Relaxed point defects in HfW7 (Im-3m)

Each is one defect in a periodic cell, named by the atoms that it adds and removes. Nearby atoms may have rearranged, and its site needn't be the most stable one. Unless it was free, the lattice is the bulk crystal's, which may come from another functional.

Cr in place of one W atom (CrHf8W55), relaxed in r2SCAN:
64
Lattice="6.3912 6.3912 -6.3912 6.3912 6.3912 6.3912 6.3912 -6.3912 6.3912" pbc="T T T"
W 4.8 4.8 -4.794
Hf 3.196 3.196 -3.194
W 6.391 3.198 -3.195
W 6.407 6.407 -3.208
W 1.6 1.6 -1.589
W 4.789 1.598 -1.593
W 7.99 1.597 -1.598
W 4.793 4.793 -1.598
W 7.989 4.798 -1.602
W 7.986 7.986 -1.606
Hf 0.024 0.024 0.024
W 3.183 0.015 0.015
Hf 6.39 -0.001 -0.001
W 9.592 0 0
W 3.18 3.18 0.012
W 6.388 3.196 0
W 9.59 3.196 0
Hf 6.391 6.391 -0.002
W 9.587 6.391 -0.003
W 9.587 9.587 -0.005
W 1.6 -1.589 1.6
W 4.789 -1.593 1.598
W 7.99 -1.598 1.597
Cr 1.598 1.598 1.598
W 4.785 1.595 1.595
W 7.989 1.598 1.598
W 11.193 1.6 1.6
W 4.787 4.787 1.598
W 7.988 4.793 1.599
W 11.189 4.789 1.598
W 7.989 7.989 1.598
W 11.185 7.99 1.597
Hf 3.196 -3.194 3.196
W 6.391 -3.195 3.198
W 3.18 0.012 3.18
W 6.388 0 3.196
W 9.59 0 3.196
Hf 3.171 3.171 3.171
W 6.386 3.196 3.196
Hf 9.588 3.196 3.196
W 12.795 3.18 3.18
W 6.391 6.391 3.201
W 9.587 6.391 3.198
W 12.782 6.388 3.196
W 4.8 -4.794 4.8
W 4.793 -1.598 4.793
W 7.989 -1.602 4.798
W 4.787 1.598 4.787
W 7.988 1.599 4.793
W 11.189 1.598 4.789
W 4.793 4.793 4.793
W 7.989 4.8 4.8
W 11.185 4.793 4.793
W 14.38 4.787 4.787
W 6.407 -3.208 6.407
Hf 6.391 -0.002 6.391
W 9.587 -0.003 6.391
W 6.391 3.201 6.391
W 9.587 3.198 6.391
W 12.782 3.196 6.388
W 7.986 -1.606 7.986
W 7.989 1.598 7.989
W 11.185 1.597 7.99
W 9.587 -0.005 9.587
